Relaxed surfaces of ScIn5Cu2 (Cmcm)

Miller indices refer to the conventional cell with roughly a = 6.4 Å, b = 16.5 Å, c = 6.4 Å. A slab's termination, or an adsorbate's site, needn't be the most stable one. Unless it was free, the lattice is the bulk crystal's, which may come from another functional.

A (010) slab (8 Cu, 20 In and 4 Sc atoms), relaxed in RPBE with the first 16 atoms held:
32
Lattice="6.4603 0 0 0 6.4394 0 0 0 29.787" pbc="T T F"
Cu 1.358 0 11.73
Cu 5.102 0 11.73
Cu 1.358 3.22 11.73
Cu 5.102 3.22 11.73
In 3.23 1.61 13.306
In 3.23 4.83 13.342
In 0 1.61 13.53
Sc 0 4.83 13.777
In 1.615 0 16.01
In 4.845 0 16.01
In 1.615 3.22 16.01
In 4.845 3.22 16.01
Sc 3.23 1.61 18.243
In 3.23 4.83 18.491
In 0 1.61 18.679
In 0 4.83 18.714
In 1.655 3.247 7.462
In 4.805 3.247 7.462
In 1.655 6.412 7.462
In 4.805 6.412 7.462
Sc 0 1.61 9.8
In 0 4.83 9.911
In 3.23 1.61 10.108
In 3.23 4.83 10.098
Cu 1.9 0.192 20.272
Cu 4.561 0.192 20.272
Cu 1.9 3.028 20.272
Cu 4.561 3.028 20.272
In 0 4.83 21.816
Sc 3.23 4.83 21.937
In 0 1.61 22.063
In 3.23 1.61 22.394

A (010) slab (8 Cu, 20 In and 4 Sc atoms), relaxed in RPBE with the first 16 atoms held:
32
Lattice="6.4603 0 0 0 6.4394 0 0 0 29.787" pbc="T T F"
In 1.655 3.247 6.212
In 4.805 3.247 6.212
In 1.655 6.412 6.212
In 4.805 6.412 6.212
Sc 0 1.61 8.55
In 0 4.83 8.661
In 3.23 4.83 8.848
In 3.23 1.61 8.858
Cu 1.358 0 10.48
Cu 5.102 0 10.48
Cu 1.358 3.22 10.48
Cu 5.102 3.22 10.48
In 3.23 1.61 12.056
In 3.23 4.83 12.092
In 0 1.61 12.28
Sc 0 4.83 12.527
In 1.613 3.246 14.781
In 4.848 3.246 14.781
In 1.613 6.413 14.781
In 4.848 6.413 14.781
Sc 3.23 1.61 16.922
In 0 1.61 17.421
In 3.23 4.83 17.38
In 0 4.83 17.524
Cu 1.91 0.246 19.045
Cu 4.55 0.246 19.045
Cu 1.91 2.974 19.045
Cu 4.55 2.974 19.045
In 0 4.83 20.609
Sc 3.23 4.83 20.699
In 0 1.61 20.81
In 3.23 1.61 21.224

A (010) slab with H added as an adsorbate (8 Cu, 1 H, 20 In and 4 Sc atoms), relaxed in RPBE with the first 16 atoms held:
33
Lattice="0 6.4394 0 -6.4603 0 0 0 0 29.787" pbc="T T F"
In -4.805 3.247 6.212
In -1.655 3.247 6.212
In -4.805 6.412 6.212
In -1.655 6.412 6.212
Sc 0 1.61 8.55
In 0 4.83 8.661
In -3.23 4.83 8.848
In -3.23 1.61 8.858
Cu -5.102 0 10.48
Cu -1.358 0 10.48
Cu -5.102 3.22 10.48
Cu -1.358 3.22 10.48
In -3.23 1.61 12.056
In -3.23 4.83 12.092
In 0 1.61 12.28
Sc 0 4.83 12.527
In -1.813 3.269 14.707
In -4.747 6.255 14.775
In -1.474 0.029 14.92
In -5.073 3.108 14.871
Sc -3.331 1.585 16.963
In -2.617 4.672 17.422
In -0.18 2.184 17.616
In -5.728 5.656 17.76
Cu -1.74 0.257 18.889
Cu -4.655 3.399 18.88
Cu -4.279 0.986 19.433
Cu -2.312 2.68 19.457
In -0.287 4.383 20.473
Sc -3.338 5.144 20.501
H -4.612 0.27 20.881
In -0.858 1.18 21.387
In -4.333 2.457 21.837

A (010) slab with H added as an adsorbate (8 Cu, 1 H, 20 In and 4 Sc atoms), relaxed in RPBE with the first 16 atoms held:
33
Lattice="0 6.4394 0 -6.4603 0 0 0 0 29.787" pbc="T T F"
In -4.805 3.247 6.212
In -1.655 3.247 6.212
In -4.805 6.412 6.212
In -1.655 6.412 6.212
Sc 0 1.61 8.55
In 0 4.83 8.661
In -3.23 4.83 8.848
In -3.23 1.61 8.858
Cu -5.102 0 10.48
Cu -1.358 0 10.48
Cu -5.102 3.22 10.48
Cu -1.358 3.22 10.48
In -3.23 1.61 12.056
In -3.23 4.83 12.092
In 0 1.61 12.28
Sc 0 4.83 12.527
In -4.84 3.251 14.781
In -1.564 3.264 14.785
In -4.84 6.408 14.781
In -1.564 6.395 14.785
Sc -3.203 1.61 16.841
In -0.143 1.61 17.296
In -3.266 4.83 17.356
In -0.135 4.83 18.527
Cu -4.674 0.322 18.793
Cu -4.674 2.898 18.793
Cu -2.107 0.234 19.129
Cu -2.107 2.986 19.129
In -0.064 1.61 20.596
Sc -4.073 4.83 20.686
In -3.428 1.61 21.195
In -1.232 4.83 21.595
H -5.773 4.83 21.845

A (010) slab with H added as an adsorbate (8 Cu, 1 H, 20 In and 4 Sc atoms), relaxed in RPBE with the first 16 atoms held:
33
Lattice="0 6.4394 0 -6.4603 0 0 0 0 29.787" pbc="T T F"
In -4.805 3.247 6.212
In -1.655 3.247 6.212
In -4.805 6.412 6.212
In -1.655 6.412 6.212
Sc 0 1.61 8.55
In 0 4.83 8.661
In -3.23 4.83 8.848
In -3.23 1.61 8.858
Cu -5.102 0 10.48
Cu -1.358 0 10.48
Cu -5.102 3.22 10.48
Cu -1.358 3.22 10.48
In -3.23 1.61 12.056
In -3.23 4.83 12.092
In 0 1.61 12.28
Sc 0 4.83 12.527
In -4.87 3.252 14.812
In -1.59 3.252 14.812
In -4.87 6.408 14.812
In -1.591 6.408 14.812
Sc -3.23 1.611 16.872
In -3.23 4.83 17.356
In 0 1.609 17.46
In 0 4.829 18.018
Cu -4.537 0.285 18.998
Cu -1.924 0.285 18.998
Cu -4.537 2.935 18.999
Cu -1.923 2.935 18.999
Sc -3.23 4.83 20.607
In 0 3.314 20.999
In 0 6.338 20.997
In -3.23 1.609 21.168
H 0 1.605 22.019

A (010) slab with H added as an adsorbate (8 Cu, 1 H, 20 In and 4 Sc atoms), relaxed in RPBE with the first 16 atoms held:
33
Lattice="0 6.4394 0 -6.4603 0 0 0 0 29.787" pbc="T T F"
In -3.23 1.61 6.143
In 0 1.61 6.474
Sc -3.23 4.83 6.6
In 0 4.83 6.721
Cu -4.561 0.192 8.265
Cu -1.9 0.192 8.265
Cu -4.561 3.028 8.265
Cu -1.9 3.028 8.265
In 0 4.83 9.823
In 0 1.61 9.858
In -3.23 4.83 10.046
Sc -3.23 1.61 10.294
In -4.845 0 12.527
In -1.615 0 12.527
In -4.845 3.22 12.527
In -1.615 3.22 12.527
Sc 0 4.802 14.745
In 0 1.6 15.214
In -3.23 4.841 15.2
In -3.23 1.597 15.37
Cu -5.033 3.406 16.827
Cu -1.427 3.406 16.827
Cu -5.104 6.197 16.835
Cu -1.357 6.197 16.835
In -3.23 1.757 18.538
Sc 0 1.592 18.609
In -3.23 5.05 18.688
In 0 4.764 18.776
H 0 0.205 20.029
In -4.805 3.383 21.193
In -1.655 3.383 21.193
In -4.82 0.198 21.544
In -1.64 0.198 21.544

A (010) slab (8 Cu, 20 In and 4 Sc atoms), relaxed in RPBE with the first 16 atoms held:
32
Lattice="0 6.4394 0 -6.4603 0 0 0 0 29.787" pbc="T T F"
In -4.805 3.247 6.212
In -1.655 3.247 6.212
In -4.805 6.412 6.212
In -1.655 6.412 6.212
Sc 0 1.61 8.55
In 0 4.83 8.661
In -3.23 4.83 8.848
In -3.23 1.61 8.858
Cu -5.102 0 10.48
Cu -1.358 0 10.48
Cu -5.102 3.22 10.48
Cu -1.358 3.22 10.48
In -3.23 1.61 12.056
In -3.23 4.83 12.092
In 0 1.61 12.28
Sc 0 4.83 12.527
In -1.762 3.271 14.706
In -5.017 3.092 14.815
In -4.762 6.237 14.831
In -1.488 0.025 14.91
Sc -3.299 1.618 16.95
In -2.559 4.642 17.452
In -0.137 2.184 17.57
In -5.738 5.627 17.864
Cu -1.784 0.286 18.852
Cu -4.581 3.392 18.862
Cu -4.261 0.961 19.415
Cu -2.234 2.646 19.555
Sc -3.314 5.167 20.538
In -0.192 4.125 20.626
In -0.169 0.757 20.989
In -3.981 2.357 21.766

A (010) slab with S added as an adsorbate (8 Cu, 20 In, 1 S and 4 Sc atoms), relaxed in RPBE with the first 16 atoms held:
33
Lattice="0 6.4394 0 -6.4603 0 0 0 0 29.787" pbc="T T F"
In -4.805 3.247 6.212
In -1.655 3.247 6.212
In -4.805 6.412 6.212
In -1.655 6.412 6.212
Sc 0 1.61 8.55
In 0 4.83 8.661
In -3.23 4.83 8.848
In -3.23 1.61 8.858
Cu -5.102 0 10.48
Cu -1.358 0 10.48
Cu -5.102 3.22 10.48
Cu -1.358 3.22 10.48
In -3.23 1.61 12.056
In -3.23 4.83 12.092
In 0 1.61 12.28
Sc 0 4.83 12.527
In -1.592 0.107 14.716
In -1.834 3.358 14.681
In -5.115 3.077 14.867
In -4.84 6.212 14.98
Sc -3.278 1.653 16.96
In -2.43 4.744 17.372
In -0.279 0.892 17.503
In -5.849 3.747 18.022
Cu -4.594 6.044 18.238
Cu -1.788 2.692 19.085
Cu -2.383 0.294 19.361
Cu -4.424 1.79 19.533
Sc -3.652 4.368 20.293
In -6.083 6.218 20.774
In -6.324 3.019 21.213
S -2.174 5.867 21.611
In -2.756 1.987 21.891

A (010) slab with S added as an adsorbate (8 Cu, 20 In, 1 S and 4 Sc atoms), relaxed in RPBE with the first 16 atoms held:
33
Lattice="0 6.4394 0 -6.4603 0 0 0 0 29.787" pbc="T T F"
In -4.805 3.247 6.212
In -1.655 3.247 6.212
In -4.805 6.412 6.212
In -1.655 6.412 6.212
Sc 0 1.61 8.55
In 0 4.83 8.661
In -3.23 4.83 8.848
In -3.23 1.61 8.858
Cu -5.102 0 10.48
Cu -1.358 0 10.48
Cu -5.102 3.22 10.48
Cu -1.358 3.22 10.48
In -3.23 1.61 12.056
In -3.23 4.83 12.092
In 0 1.61 12.28
Sc 0 4.83 12.527
In -4.894 3.25 14.809
In -1.603 3.247 14.775
In -4.894 6.409 14.809
In -1.603 6.412 14.775
Sc -3.228 1.61 16.84
In -3.329 4.83 17.328
In -0.108 1.61 17.431
In -0.075 4.83 18.343
Cu -4.629 0.308 18.908
Cu -4.629 2.911 18.908
Cu -2.052 0.22 18.985
Cu -2.052 3 18.985
Sc -3.675 4.83 20.708
In -0.151 0.157 21.024
In -0.151 3.063 21.024
In -3.309 1.61 21.11
S -5.384 4.83 22.528

A (010) slab (8 Cu, 20 In and 4 Sc atoms), relaxed in RPBE with the first 16 atoms held:
32
Lattice="0 6.4394 0 -6.4603 0 0 0 0 29.787" pbc="T T F"
In -4.805 3.247 6.212
In -1.655 3.247 6.212
In -4.805 6.412 6.212
In -1.655 6.412 6.212
Sc 0 1.61 8.55
In 0 4.83 8.661
In -3.23 4.83 8.848
In -3.23 1.61 8.858
Cu -5.102 0 10.48
Cu -1.358 0 10.48
Cu -5.102 3.22 10.48
Cu -1.358 3.22 10.48
In -3.23 1.61 12.056
In -3.23 4.83 12.092
In 0 1.61 12.28
Sc 0 4.83 12.527
In -4.872 3.252 14.807
In -1.574 3.251 14.812
In -4.872 6.407 14.807
In -1.574 6.408 14.812
Sc -3.225 1.61 16.861
In -3.228 4.83 17.316
In -6.454 1.61 17.467
In -6.454 4.83 18.256
Cu -4.517 0.29 18.982
Cu -1.934 0.281 18.974
Cu -4.517 2.93 18.982
Cu -1.934 2.939 18.974
Sc -3.233 4.83 20.589
In -6.459 0.008 21.077
In -6.459 3.211 21.077
In -3.204 1.61 21.186

A (010) slab with H added as an adsorbate (8 Cu, 1 H, 20 In and 4 Sc atoms), relaxed in RPBE with the first 16 atoms held:
33
Lattice="0 6.4394 0 -6.4603 0 0 0 0 29.787" pbc="T T F"
In -4.805 3.247 6.212
In -1.655 3.247 6.212
In -4.805 6.412 6.212
In -1.655 6.412 6.212
Sc 0 1.61 8.55
In 0 4.83 8.661
In -3.23 4.83 8.848
In -3.23 1.61 8.858
Cu -5.102 0 10.48
Cu -1.358 0 10.48
Cu -5.102 3.22 10.48
Cu -1.358 3.22 10.48
In -3.23 1.61 12.056
In -3.23 4.83 12.092
In 0 1.61 12.28
Sc 0 4.83 12.527
In -4.932 0.029 14.799
In -1.555 3.222 14.807
In -4.85 3.32 14.825
In -1.639 6.384 14.776
Sc -3.227 1.607 16.86
In -3.234 4.844 17.323
In -6.414 1.62 17.453
In -6.449 4.837 18.444
Cu -1.877 0.32 18.949
Cu -1.908 2.914 18.926
Cu -4.486 0.327 18.995
Cu -4.488 2.945 18.999
Sc -3.122 4.851 20.534
H -4.715 6.15 20.53
In -6.398 3.062 21.119
In -3.128 1.701 21.247
In -0.358 6.409 21.471

A (010) slab with H added as an adsorbate (8 Cu, 1 H, 20 In and 4 Sc atoms), relaxed in RPBE with the first 16 atoms held:
33
Lattice="0 6.4394 0 -6.4603 0 0 0 0 29.787" pbc="T T F"
In -4.805 3.247 6.212
In -1.655 3.247 6.212
In -4.805 6.412 6.212
In -1.655 6.412 6.212
Sc 0 1.61 8.55
In 0 4.83 8.661
In -3.23 4.83 8.848
In -3.23 1.61 8.858
Cu -5.102 0 10.48
Cu -1.358 0 10.48
Cu -5.102 3.22 10.48
Cu -1.358 3.22 10.48
In -3.23 1.61 12.056
In -3.23 4.83 12.092
In 0 1.61 12.28
Sc 0 4.83 12.527
In -4.861 3.251 14.8
In -1.576 3.261 14.796
In -4.861 6.408 14.8
In -1.576 6.398 14.796
Sc -3.212 1.61 16.843
In -0.154 1.61 17.382
In -3.276 4.83 17.356
In -0.107 4.83 18.54
Cu -4.649 0.325 18.835
Cu -4.649 2.895 18.835
Cu -2.081 0.214 19.124
Cu -2.081 3.005 19.124
In -0.074 1.61 20.725
Sc -3.864 4.83 20.73
In -3.394 1.61 21.147
In -0.673 4.83 21.599
H -2.534 4.83 22.231

A (010) slab with H added as an adsorbate (8 Cu, 1 H, 20 In and 4 Sc atoms), relaxed in RPBE with the first 16 atoms held:
33
Lattice="0 6.4394 0 -6.4603 0 0 0 0 29.787" pbc="T T F"
In -4.805 3.247 6.212
In -1.655 3.247 6.212
In -4.805 6.412 6.212
In -1.655 6.412 6.212
Sc 0 1.61 8.55
In 0 4.83 8.661
In -3.23 4.83 8.848
In -3.23 1.61 8.858
Cu -5.102 0 10.48
Cu -1.358 0 10.48
Cu -5.102 3.22 10.48
Cu -1.358 3.22 10.48
In -3.23 1.61 12.056
In -3.23 4.83 12.092
In 0 1.61 12.28
Sc 0 4.83 12.527
In -4.866 3.244 14.791
In -1.584 3.254 14.794
In -4.866 6.416 14.791
In -1.584 6.405 14.794
Sc -3.225 1.61 16.859
In -3.258 4.83 17.348
In -0.088 1.61 17.429
In -0.097 4.83 18.278
Cu -4.61 0.294 18.892
Cu -4.61 2.926 18.892
Cu -2.038 0.287 19.041
Cu -2.038 2.933 19.041
Sc -3.551 4.83 20.639
In -0.034 0.102 21.03
In -0.034 3.117 21.03
In -3.413 1.61 21.182
H -5.33 4.83 21.74

A (010) slab (8 Cu, 20 In and 4 Sc atoms), relaxed in RPBE with the first 16 atoms held:
32
Lattice="0 6.4394 0 -6.4603 0 0 0 0 29.787" pbc="T T F"
In -4.805 3.247 6.212
In -1.655 3.247 6.212
In -4.805 6.412 6.212
In -1.655 6.412 6.212
Sc 0 1.61 8.55
In 0 4.83 8.661
In -3.23 4.83 8.848
In -3.23 1.61 8.858
Cu -5.102 0 10.48
Cu -1.358 0 10.48
Cu -5.102 3.22 10.48
Cu -1.358 3.22 10.48
In -3.23 1.61 12.056
In -3.23 4.83 12.092
In 0 1.61 12.28
Sc 0 4.83 12.527
In -4.712 3.375 14.771
In -1.75 6.284 14.77
In -5.048 0.088 14.863
In -1.414 3.13 14.863
Sc -3.232 1.609 16.875
In -3.229 4.829 17.336
In 0 1.609 17.5
In 0 4.829 18.196
Cu -4.515 0.28 19.001
Cu -1.941 0.285 18.996
Cu -4.519 2.937 18.995
Cu -1.945 2.934 18.998
Sc -3.223 4.827 20.619
In -0.005 3.232 21.054
In -6.459 6.426 21.055
In -3.24 1.608 21.22
